Relaxed structures: Fm-3m Cu(110) on P2/c ScNbO4(010)

8 cells of Cu(110) on 3 of ScNbO4(010), with [1-10] along [001]; the film is strained by +2.1% and +0.0% in the plane and −0.5% along its normal. The learned potential PET-MAD placed the film on the substrate, for up to three pairs of terminations. DFT then relaxed up to 6 Å on each side of the interface, with the rest of the substrate held and the rest of the film rigid, and the same atoms of each slab alone.

The interface (Cu80Nb24O96Sc24), relaxed in r2SCAN+rVV10:
224
Lattice="0.1017 5.0879 0 -14.453 0 0 0 0 48" pbc="T T F"
O -10.839 2.811 6.891
O -6.021 2.811 6.891
O -1.204 2.811 6.891
O -13.109 4.837 6.89
O -8.291 4.837 6.89
O -3.474 4.837 6.89
Sc -9.616 1.281 7.544
Sc -4.798 1.281 7.544
Sc 0.02 1.281 7.544
Nb -11.976 3.823 7.952
Nb -7.158 3.823 7.952
Nb -2.34 3.823 7.952
O -10.957 0.254 8.526
O -6.14 0.254 8.526
O -1.322 0.254 8.526
O -13.091 2.305 8.531
O -8.273 2.305 8.531
O -3.456 2.305 8.531
O -10.911 2.808 9.664
O -6.093 2.808 9.664
O -1.276 2.808 9.664
O -13.03 4.832 9.664
O -8.213 4.832 9.664
O -3.395 4.832 9.664
Nb -12.017 1.275 10.171
Nb -7.199 1.275 10.171
Nb -2.382 1.275 10.171
Sc -14.375 3.816 10.859
Sc -9.557 3.816 10.859
Sc -4.74 3.816 10.859
O -10.77 0.456 11.299
O -5.952 0.456 11.299
O -1.135 0.456 11.299
O -13.271 2.088 11.3
O -8.453 2.088 11.3
O -3.635 2.088 11.3
O -10.714 3.017 12.552
O -5.896 3.017 12.552
O -1.079 3.017 12.552
O -13.222 4.614 12.552
O -8.404 4.614 12.552
O -3.586 4.614 12.552
Sc -9.61 1.272 12.947
Sc -4.792 1.272 12.947
Sc 0.025 1.272 12.947
Nb -11.968 3.816 13.703
Nb -7.15 3.816 13.703
Nb -2.333 3.816 13.703
O -10.983 0.313 14.15
O -6.166 0.313 14.15
O -1.348 0.313 14.15
O -13.054 2.231 14.15
O -8.237 2.231 14.15
O -3.419 2.231 14.15
O -10.932 2.857 15.341
O -6.115 2.857 15.341
O -1.297 2.857 15.341
O -13.003 4.775 15.341
O -8.186 4.775 15.341
O -3.368 4.775 15.341
Nb -12.019 1.272 15.789
Nb -7.201 1.272 15.789
Nb -2.383 1.272 15.789
Sc -9.559 3.816 16.545
Sc -4.741 3.816 16.545
Sc 0.076 3.816 16.545
O -10.765 0.473 16.939
O -5.947 0.473 16.939
O -1.13 0.473 16.939
O -13.273 2.071 16.939
O -8.455 2.071 16.939
O -3.637 2.071 16.939
O -10.714 3.017 18.225
O -5.896 3.017 18.225
O -1.079 3.017 18.225
O -13.222 4.614 18.225
O -8.404 4.614 18.225
O -3.586 4.614 18.225
Sc -9.61 1.272 18.619
Sc -4.792 1.272 18.619
Sc 0.025 1.272 18.619
Nb -11.968 3.816 19.376
Nb -7.15 3.816 19.376
Nb -2.333 3.816 19.376
O -10.983 0.313 19.823
O -6.166 0.313 19.823
O -1.348 0.313 19.823
O -13.054 2.231 19.823
O -8.237 2.231 19.823
O -3.419 2.231 19.823
O -10.932 2.857 21.014
O -6.115 2.857 21.014
O -1.297 2.857 21.014
O -13.003 4.775 21.014
O -8.186 4.775 21.014
O -3.368 4.775 21.014
Nb -12.019 1.272 21.461
Nb -7.201 1.272 21.461
Nb -2.383 1.272 21.461
Sc -9.559 3.816 22.217
Sc -4.741 3.816 22.217
Sc 0.076 3.816 22.217
O -10.765 0.473 22.612
O -5.947 0.473 22.612
O -1.13 0.473 22.612
O -13.273 2.071 22.612
O -8.455 2.071 22.612
O -3.637 2.071 22.612
O -10.695 3.039 23.898
O -5.91 3.011 23.877
O -1.087 2.975 23.859
O -8.391 4.622 23.877
O -3.605 4.593 23.899
O -13.213 4.657 23.859
Sc -9.582 1.286 24.271
Sc -4.82 1.258 24.271
Sc 0.026 1.272 24.34
Nb -2.38 3.709 25.011
Nb -7.15 3.816 25.037
Nb -11.92 3.923 25.011
O -10.999 0.431 25.444
O -3.402 2.113 25.444
O -1.293 0.136 25.527
O -6.161 0.296 25.485
O -8.241 2.25 25.486
O -13.108 2.409 25.527
O -1.294 2.686 26.595
O -13.006 4.947 26.594
O -6.049 2.82 26.656
O -10.916 2.984 26.708
O -3.384 4.648 26.708
O -8.25 4.814 26.656
Nb -2.364 1.13 27.149
Nb -7.2 1.273 27.119
Nb -12.037 1.415 27.149
Sc 0.077 3.816 27.461
Sc -4.768 3.772 27.886
Sc -9.531 3.861 27.885
O -10.833 0.464 28.21
O -3.568 2.081 28.211
O -6.154 0.247 28.285
O -1.117 0.282 28.262
O -13.284 2.263 28.262
O -8.246 2.299 28.285
Cu -10.88 0.025 30.138
Cu -0.101 0.013 30.09
Cu -14.295 2.535 30.091
Cu -3.514 2.523 30.138
Cu -7.236 2.557 30.068
Cu -7.058 5.079 30.069
Cu -10.822 2.586 30.245
Cu -3.471 5.051 30.245
Cu -5.332 3.78 31.224
Cu -8.961 3.856 31.225
Cu -8.999 1.264 31.3
Cu -5.396 1.285 31.299
Cu -1.686 3.776 31.302
Cu -12.608 3.861 31.302
Cu -12.634 1.26 31.357
Cu -1.761 1.289 31.357
Cu -7.18 2.554 32.512
Cu -7.114 5.083 32.512
Cu -10.837 0.004 32.564
Cu -3.604 0.009 32.607
Cu -0.009 0.006 32.559
Cu -14.386 2.543 32.559
Cu -10.79 2.54 32.608
Cu -3.558 2.545 32.564
Cu -12.619 1.273 33.836
Cu -8.989 1.275 33.803
Cu -5.405 1.274 33.803
Cu -1.775 1.276 33.836
Cu -12.567 3.819 33.815
Cu -8.943 3.817 33.785
Cu -5.35 3.82 33.785
Cu -1.726 3.818 33.815
Cu -14.445 0 35.048
Cu -10.824 0.002 35.042
Cu -7.227 0.002 35.032
Cu -7.168 2.548 35.032
Cu -3.57 2.547 35.042
Cu 0.05 2.549 35.048
Cu -3.619 0.001 35.061
Cu -10.776 2.548 35.061
Cu -12.617 1.275 36.31
Cu -9.004 1.275 36.31
Cu -5.391 1.275 36.31
Cu -1.777 1.275 36.31
Cu -12.566 3.819 36.31
Cu -8.953 3.819 36.31
Cu -5.34 3.819 36.31
Cu -1.727 3.819 36.31
Cu -14.449 0.003 37.54
Cu -10.836 0.003 37.54
Cu -7.223 0.003 37.54
Cu -3.61 0.003 37.54
Cu -14.399 2.547 37.54
Cu -10.785 2.547 37.54
Cu -7.172 2.547 37.54
Cu -3.559 2.547 37.54
Cu -12.617 1.277 38.765
Cu -9.004 1.277 38.765
Cu -5.391 1.277 38.765
Cu -1.777 1.277 38.765
Cu -12.566 3.821 38.765
Cu -8.953 3.821 38.765
Cu -5.34 3.821 38.765
Cu -1.726 3.821 38.765
Cu -14.451 0.001 40.061
Cu -10.837 0.001 40.061
Cu -7.224 0.001 40.061
Cu -3.611 0.001 40.061
Cu -14.4 2.545 40.061
Cu -10.787 2.545 40.061
Cu -7.173 2.545 40.061
Cu -3.56 2.545 40.061
Cu -12.619 1.27 41.177
Cu -9.006 1.27 41.177
Cu -5.393 1.27 41.177
Cu -1.78 1.27 41.177
Cu -12.569 3.814 41.177
Cu -8.955 3.814 41.177
Cu -5.342 3.814 41.177
Cu -1.729 3.814 41.177

The strained slab of Fm-3m Cu(110) alone (Cu80), relaxed in r2SCAN+rVV10:
80
Lattice="0.1017 5.0879 0 -14.453 0 0 0 0 24" pbc="T T F"
Cu -14.448 0.001 6.471
Cu -10.835 0.001 6.471
Cu -7.221 0.001 6.471
Cu -3.608 0.001 6.471
Cu -14.397 2.545 6.471
Cu -10.784 2.545 6.471
Cu -7.171 2.545 6.471
Cu -3.557 2.545 6.471
Cu -12.616 1.273 7.581
Cu -9.002 1.273 7.581
Cu -5.389 1.273 7.581
Cu -1.776 1.273 7.581
Cu -12.565 3.817 7.581
Cu -8.952 3.817 7.581
Cu -5.338 3.817 7.581
Cu -1.725 3.817 7.581
Cu -14.448 0.002 8.887
Cu -10.834 0.002 8.887
Cu -7.221 0.002 8.887
Cu -3.608 0.002 8.887
Cu -14.397 2.546 8.887
Cu -10.784 2.546 8.887
Cu -7.17 2.546 8.887
Cu -3.557 2.546 8.887
Cu -12.616 1.274 10.115
Cu -9.002 1.274 10.115
Cu -5.389 1.274 10.115
Cu -1.776 1.274 10.115
Cu -12.565 3.818 10.115
Cu -8.951 3.818 10.115
Cu -5.338 3.818 10.115
Cu -1.725 3.818 10.115
Cu -14.448 0.002 11.363
Cu -10.834 0.002 11.363
Cu -7.221 0.002 11.363
Cu -3.608 0.002 11.363
Cu -14.397 2.546 11.363
Cu -10.784 2.546 11.363
Cu -7.17 2.546 11.363
Cu -3.557 2.546 11.363
Cu -12.616 1.274 12.62
Cu -9.002 1.274 12.62
Cu -5.389 1.274 12.62
Cu -1.776 1.274 12.62
Cu -12.565 3.817 12.62
Cu -8.951 3.817 12.62
Cu -5.338 3.817 12.62
Cu -1.725 3.817 12.62
Cu -14.448 0.002 13.85
Cu -10.834 0.002 13.85
Cu -7.221 0.002 13.85
Cu -3.608 0.002 13.85
Cu -14.397 2.546 13.85
Cu -10.784 2.546 13.85
Cu -7.17 2.546 13.85
Cu -3.557 2.546 13.85
Cu -12.615 1.275 15.075
Cu -9.002 1.275 15.075
Cu -5.389 1.275 15.075
Cu -1.776 1.275 15.075
Cu -12.565 3.819 15.075
Cu -8.951 3.819 15.075
Cu -5.338 3.819 15.075
Cu -1.725 3.819 15.075
Cu -14.398 2.543 16.37
Cu -10.785 2.543 16.37
Cu -7.172 2.543 16.37
Cu -3.558 2.543 16.37
Cu -14.347 5.087 16.37
Cu -10.734 5.087 16.37
Cu -7.121 5.087 16.37
Cu -3.507 5.087 16.37
Cu -12.618 1.269 17.486
Cu -9.004 1.269 17.486
Cu -5.391 1.269 17.486
Cu -1.778 1.269 17.486
Cu -12.567 3.813 17.486
Cu -8.954 3.813 17.486
Cu -5.34 3.813 17.486
Cu -1.727 3.813 17.486
